Relaxed structures: Cmcm ZrSi2(021) on Fm-3m Al(111)

2 cells of ZrSi2(021) on 9 of Al(111), with [100] along [2-31]; the film is strained by +2.3% and −1.0% in the plane and −0.2% along its normal. The learned potential PET-MAD placed the film on the substrate, for up to three pairs of terminations. DFT then relaxed up to 6 Å on each side of the interface, with the rest of the substrate held and the rest of the film rigid, and the same atoms of each slab alone.

The strained slab of Cmcm ZrSi2(021) alone (32 Si and 16 Zr atoms), relaxed in r2SCAN+rVV10:
48
Lattice="-1.4063 7.3076 0 -8.4381 0 0 0 0 25.6" pbc="T T F"
Si -0.401 1.836 6.727
Si -1.104 5.489 6.727
Si -4.155 0.96 7.122
Si -4.858 4.614 7.122
Zr -6.771 0.38 7.796
Zr -7.474 4.034 7.796
Zr -2.482 3.259 7.992
Zr -3.185 6.913 7.992
Si -5.18 2.63 8.607
Si -5.883 6.284 8.607
Si -8.683 1.861 9.038
Si -9.386 5.515 9.038
Si -2.378 1.372 9.959
Si -3.081 5.026 9.959
Si -5.683 0.637 10.365
Si -6.386 4.291 10.365
Zr -8.362 0.031 11.03
Zr -9.065 3.685 11.03
Zr -4.155 2.883 11.315
Zr -4.858 6.537 11.315
Si -6.826 2.272 11.983
Si -7.529 5.926 11.983
Si -1.754 1.534 12.326
Si -2.457 5.188 12.326
Si -3.903 1.025 13.28
Si -4.606 4.678 13.28
Si -7.269 0.283 13.624
Si -7.972 3.937 13.624
Zr -2.201 3.332 14.289
Zr -2.904 6.986 14.289
Zr -5.741 2.526 14.553
Zr -6.444 6.18 14.553
Si -8.396 1.927 15.211
Si -9.1 5.581 15.211
Si -3.298 1.184 15.641
Si -4.001 4.838 15.641
Si -5.453 0.678 16.558
Si -6.156 4.332 16.558
Si -1.173 3.575 16.95
Si -1.877 7.229 16.95
Zr -3.864 2.951 17.644
Zr -4.567 6.605 17.644
Zr -7.344 2.168 17.805
Zr -8.047 5.821 17.805
Si -1.5 1.608 18.403
Si -2.203 5.261 18.403
Si -5.263 0.719 18.875
Si -5.966 4.373 18.875
